Relaxed surfaces of PbGe5O12 (P-31m)

Miller indices refer to the conventional cell with roughly a = 4.9 Å, c = 8.7 Å. A slab's termination, or an adsorbate's site, needn't be the most stable one. Unless it was free, the lattice is the bulk crystal's, which may come from another functional.

A (0001) slab (20 Ge, 48 O and 4 Pb atoms), relaxed in r2SCAN:
72
Lattice="4.8634 0 0 0 8.4236 0 0 0 31.8782" pbc="T T F"
O 1.691 0 8.118
O 4.01 1.439 8.082
O 4.112 4.212 8.132
O 4.01 6.985 8.082
O 1.52 2.669 8.164
O 1.52 5.755 8.164
Ge 0.007 0 8.772
Ge 4.859 2.906 9.028
Ge 4.859 5.518 9.028
Ge 2.427 1.499 9.081
Ge 2.427 6.925 9.081
O 3.3 0 10.047
O 0.769 1.292 10.123
O 0.769 7.132 10.123
O 3.342 2.629 10.236
O 3.342 5.795 10.236
O 0.642 4.212 10.289
Pb 2.455 4.212 11.442
Pb 4.861 0 11.755
O 1.872 0 12.822
O 3.94 1.593 12.837
O 1.522 2.63 12.805
O 4.216 4.212 12.826
O 1.522 5.794 12.805
O 3.94 6.831 12.837
Ge 2.424 1.423 13.903
Ge 0.008 2.827 13.863
Ge 0.008 5.597 13.863
Ge 2.424 7 13.903
O 3.258 0 14.87
O 0.796 1.39 14.864
O 3.241 2.821 14.879
O 0.826 4.212 14.87
O 3.241 5.603 14.879
O 0.796 7.034 14.864
Ge 4.852 0 15.946
Ge 2.443 4.212 15.932
O 1.606 0 17.008
O 4.054 1.391 17
O 1.636 2.822 17.015
O 4.037 4.212 17.008
O 1.636 5.602 17.015
O 4.054 7.033 17
Ge 2.423 1.385 18.015
Ge 0.008 2.789 17.975
Ge 0.008 5.635 17.975
Ge 2.423 7.039 18.015
O 3.355 2.619 19.042
O 3.355 5.804 19.042
O 3.079 0 19.052
O 0.91 1.582 19.073
O 0.56 4.212 19.056
O 0.91 6.841 19.073
Pb 2.434 4.212 20.123
Pb 4.84 0 20.436
O 1.789 0 21.589
O 3.953 1.583 21.643
O 3.953 6.84 21.643
O 1.663 2.92 21.755
O 3.995 4.212 21.831
O 1.663 5.504 21.755
Ge 0.005 2.713 22.797
Ge 0.005 5.711 22.797
Ge 2.436 1.306 22.851
Ge 2.436 7.117 22.851
Ge 2.425 4.212 23.107
O 3.183 0 23.746
O 0.911 1.543 23.714
O 0.911 6.881 23.714
O 3.285 2.773 23.796
O 0.74 4.212 23.76
O 3.285 5.65 23.796

A (0001) slab (10 Ge, 24 O and 2 Pb atoms), relaxed in r2SCAN with the first 15 atoms held:
36
Lattice="4.8634 0 0 -2.4317 4.2118 0 0 0 30.6186" pbc="T T F"
Ge 0 0 11.575
O 1.612 0 12.638
O -0.806 1.396 12.638
O 1.626 2.816 12.638
Ge 2.432 1.404 13.627
Ge 0 2.808 13.627
O 3.059 0 14.68
O 0.902 1.562 14.68
O -1.53 2.649 14.68
Pb 0 0 15.939
O 1.804 0 17.199
O -0.902 1.562 17.199
O 1.53 2.649 17.199
Ge 2.432 1.404 18.251
Ge 0 2.808 18.251
Pb 0 0 7.244
O 1.87 0 8.439
O -0.935 1.619 8.439
O 1.497 2.592 8.439
Ge 2.432 1.404 9.517
Ge 0 2.808 9.517
O 3.272 0 10.496
O 0.796 1.379 10.496
O -1.636 2.833 10.496
O 3.244 0 19.236
O 0.81 1.403 19.236
O -1.622 2.809 19.236
Ge 0 0 20.339
O 1.598 0 21.349
O -0.799 1.384 21.349
O 1.633 2.828 21.349
Ge 2.432 1.404 22.431
Ge 0 2.808 22.431
O 3.102 0 23.374
O 0.881 1.526 23.374
O -1.551 2.686 23.374

A (11-24) slab (35 Ge, 84 O and 7 Pb atoms), relaxed in r2SCAN:
126
Lattice="8.4236 0 0 0 13.0693 0 0 0 24.7538" pbc="T T F"
O 4.212 3.441 6.774
O 4.212 0.805 6.962
O 4.212 8.692 7.021
O 1.751 2.931 7.154
O 6.673 2.931 7.154
Pb 4.212 11.06 7.3
O 1.715 9.23 7.397
O 6.709 9.23 7.397
O 1.564 0.085 7.479
O 6.86 0.085 7.479
Ge 2.647 1.436 7.515
Ge 5.776 1.436 7.515
O 4.212 6.467 7.526
O 1.394 6.673 7.788
O 7.03 6.673 7.788
Ge 2.764 7.815 7.755
Ge 5.659 7.815 7.755
Ge 4.212 4.738 7.867
O 0 4.644 8.709
O 0 10.862 8.735
Ge 1.402 3.396 8.946
Ge 7.022 3.396 8.946
O 2.761 4.71 8.903
O 5.662 4.71 8.903
Ge 0 6.595 9.038
O 2.671 11.044 9.025
O 5.753 11.044 9.025
Pb 0 13.008 8.965
O 0 2.199 9.147
Ge 1.406 9.727 9.147
Ge 7.018 9.727 9.147
O 2.765 2.027 9.215
O 5.658 2.027 9.215
O 0 8.472 9.395
O 2.87 8.422 9.492
O 5.553 8.422 9.492
O 4.212 12.696 10.375
O 1.381 6.42 10.514
O 4.212 6.405 10.5
O 7.043 6.42 10.514
O 1.548 12.904 10.61
O 6.876 12.904 10.61
Ge 2.774 5.166 10.735
Ge 5.65 5.166 10.735
Pb 4.212 1.773 10.805
O 1.525 3.775 10.789
O 6.899 3.775 10.789
Ge 4.212 8.35 10.823
Ge 2.791 11.514 10.791
Ge 5.633 11.514 10.791
O 4.212 3.988 11.007
O 1.378 10.257 11.02
O 7.046 10.257 11.02
O 4.212 10.26 11.054
O 0 1.452 12.034
O 0 8.239 12.113
O 2.827 8.209 12.15
O 5.596 8.209 12.15
O 2.613 1.67 12.242
O 5.81 1.67 12.242
Ge 1.384 6.986 12.331
Ge 7.039 6.986 12.331
Ge 1.384 0.253 12.423
Ge 7.039 0.253 12.423
Pb 0 3.62 12.377
Ge 0 10.154 12.377
O 2.613 5.569 12.512
O 5.81 5.569 12.512
O 0 12.069 12.641
O 2.827 12.1 12.604
O 5.596 12.1 12.604
O 0 5.787 12.72
O 4.212 3.251 13.747
O 4.212 10.048 13.699
O 1.378 10.051 13.733
O 7.046 10.051 13.733
Pb 4.212 5.466 13.948
Ge 4.212 11.958 13.93
Ge 2.774 2.073 14.019
Ge 5.65 2.073 14.019
O 1.525 3.464 13.965
O 6.899 3.464 13.965
Ge 2.791 8.795 13.963
Ge 5.633 8.795 13.963
O 1.548 7.404 14.143
O 6.876 7.404 14.143
O 1.381 0.819 14.239
O 7.043 0.819 14.239
O 4.212 0.834 14.254
O 4.212 7.612 14.378
O 2.87 11.886 15.261
O 5.553 11.886 15.261
O 0 11.837 15.358
O 2.765 5.212 15.539
O 5.658 5.212 15.539
O 0 5.04 15.607
Ge 1.406 10.581 15.606
Ge 7.018 10.581 15.606
Ge 0 0.644 15.716
O 2.671 9.265 15.728
O 5.753 9.265 15.728
Ge 1.402 3.843 15.807
Ge 7.022 3.843 15.807
Pb 0 7.3 15.789
O 2.761 2.529 15.85
O 5.662 2.529 15.85
O 0 2.595 16.045
O 0 9.446 16.019
Ge 4.212 2.501 16.887
O 1.394 0.566 16.965
O 7.03 0.566 16.965
Ge 2.764 12.493 16.999
Ge 5.659 12.493 16.999
O 4.212 0.772 17.228
Ge 2.647 5.803 17.239
Ge 5.776 5.803 17.239
O 1.564 7.154 17.275
O 6.86 7.154 17.275
O 1.715 11.078 17.356
O 6.709 11.078 17.356
Pb 4.212 9.248 17.454
O 1.751 4.308 17.6
O 6.673 4.308 17.6
O 4.212 11.616 17.733
O 4.212 6.434 17.792
O 4.212 3.798 17.979

A (10-13) slab (25 Ge, 60 O and 5 Pb atoms), relaxed in r2SCAN with the first 36 atoms held:
90
Lattice="4.8634 0 0 2.4317 15.3575 0 0 0 26.3881" pbc="T T F"
O 4.236 9.143 11.11
Ge 4.863 10.896 11.178
O 5.669 12.62 11.189
Ge 4.863 14.373 11.271
O 1.626 0.768 11.352
Ge 2.432 2.492 11.363
O 3.059 4.246 11.431
O 1.53 7.857 11.998
O 3.238 11.452 11.996
O 6.475 14.977 12.145
Ge 4.863 1.337 12.161
O 0.902 2.96 12.319
Pb 4.863 4.962 12.468
O 3.961 6.963 12.616
Ge 4.863 8.586 12.774
O 5.683 10.303 12.79
O 3.334 2.066 12.937
O 4.057 13.829 12.939
O 1.804 5.678 13.504
Ge 2.432 7.431 13.572
O 3.238 9.155 13.583
Ge 2.432 10.908 13.664
O 6.489 12.661 13.746
O 0.628 0.78 13.825
Ge 2.432 14.385 13.757
O 3.961 4.392 14.392
O 5.669 7.986 14.39
O 4.044 11.512 14.539
Ge 4.863 13.23 14.555
O 5.765 14.852 14.713
Pb 2.432 1.496 14.861
O 1.53 3.498 15.01
Ge 2.432 5.121 15.168
O 3.252 6.838 15.184
O 6.489 10.364 15.333
O 3.334 13.958 15.331
O 5.411 9.73 6.798
O 4.064 13.057 7.1
O 4.362 6.717 7.167
O 6.487 14.567 7.187
Ge 4.6 8.383 7.617
O 3.919 1.81 7.938
Pb 5.071 11.47 7.866
O 1.386 0.27 8.05
Ge 3.109 0.248 8.225
O 1.534 5.178 8.219
O 3.16 9.142 8.219
Ge 2.99 13.998 8.166
O 6.802 12.443 8.607
Ge 4.92 5.998 8.782
O 3.989 4.286 8.869
O 5.573 7.788 9.04
Ge 4.785 2.719 9.121
O 1.62 2.933 9.666
O 3.952 11.264 9.654
Ge 2.405 4.915 9.752
O 3.372 6.468 9.795
O 5.783 14.833 9.767
Pb 2.455 8.462 10.099
O 3.37 13.729 10.139
O 6.354 10.466 10.154
Ge 2.428 12.117 10.366
O 4.042 1.94 10.582
O 5.711 5.487 10.567
Ge 4.879 3.977 15.982
O 5.714 5.668 15.994
Ge 4.873 7.458 16.074
O 4.058 9.18 16.249
Ge 4.937 10.817 16.194
O 4.054 2.323 16.289
O 5.406 12.752 16.277
O 1.367 0.964 16.569
O 3.232 4.673 16.755
O 1.624 8.004 16.927
Pb 2.42 13.093 17.102
Ge 2.451 9.726 17.262
O 3.466 11.295 17.252
O 0.731 3.652 17.701
O 4.258 6.882 17.667
O 5.894 10.681 17.736
Ge 1.806 0.309 18.121
Ge 4.387 1.993 18.101
O 3.542 0.359 18.212
Ge 2.305 4.285 18.239
Ge 2.689 7.294 18.262
O 3.666 14.02 18.428
O 2.852 8.924 18.864
O 3.263 3.054 19.002
O 0.859 1.416 19.114
O 2.092 5.825 19.052

A (10-12) slab (20 Ge, 48 O and 4 Pb atoms), relaxed in r2SCAN:
72
Lattice="4.8634 0 0 0 12.1307 0 0 0 26.088" pbc="T T F"
O 3.939 2.81 7.226
O 1.433 8.987 7.443
O 3.305 5.512 7.47
O 0.909 11.558 7.768
Ge 2.742 3.876 7.985
O 1.681 1.818 8.138
O 3.986 8.333 8.098
Ge 0.146 9.998 8.183
O 1.034 4.246 8.327
Pb 4.858 6.346 8.545
O 3.292 10.624 8.573
Ge 2.29 0.164 8.661
Ge 0.091 2.521 8.698
Ge 2.454 8.877 8.908
O 3.996 0.922 9.23
O 1.836 7.129 9.312
O 3.48 3.596 9.594
O 0.832 9.589 9.847
O 1.587 12.082 10.335
O 0.678 2.418 10.519
O 3.959 6.134 10.51
O 3.249 8.659 10.702
Ge 4.823 0.741 10.94
Ge 2.432 7.007 11.109
O 1.522 5.36 11.214
O 4.023 11.16 11.267
Pb 2.426 3.367 11.487
Ge 4.853 9.432 11.523
O 3.312 1.377 11.781
O 0.812 7.69 11.782
Ge 2.413 11.881 12.006
Ge 0.007 5.999 12.112
O 1.599 10.191 12.31
O 4.252 4.255 12.367
O 0.869 0.629 12.585
O 3.239 6.704 12.82
O 4.056 9.215 13.268
O 1.563 3.159 13.503
O 3.043 11.665 13.721
O 0.833 5.728 13.778
Ge 2.425 9.92 13.976
Ge 0.019 4.038 14.082
O 3.983 2.411 14.307
O 1.62 8.229 14.306
Pb 0.005 0.422 14.601
Ge 2.442 6.488 14.565
O 3.272 4.759 14.821
O 0.91 10.56 14.874
Ge 4.863 8.912 14.979
Ge 2.472 3.047 15.148
O 4.046 7.26 15.386
O 1.754 1.371 15.569
O 3.336 9.786 15.578
O 0.845 3.838 15.753
O 1.6 6.33 16.241
O 3.815 0.193 16.494
O 0.595 8.79 16.776
O 3.299 2.866 16.858
Ge 4.841 7.042 17.18
Ge 2.341 1.268 17.39
Ge 0.142 3.625 17.427
O 4.003 5.295 17.515
Pb 2.437 9.574 17.543
O 1.398 11.674 17.761
O 0.751 1.97 17.95
Ge 2.286 5.921 17.905
O 3.309 7.586 17.99
Ge 4.553 12.044 18.103
O 1.522 4.361 18.32
O 0.999 6.932 18.645
O 3.99 10.407 18.618
O 3.356 0.978 18.862
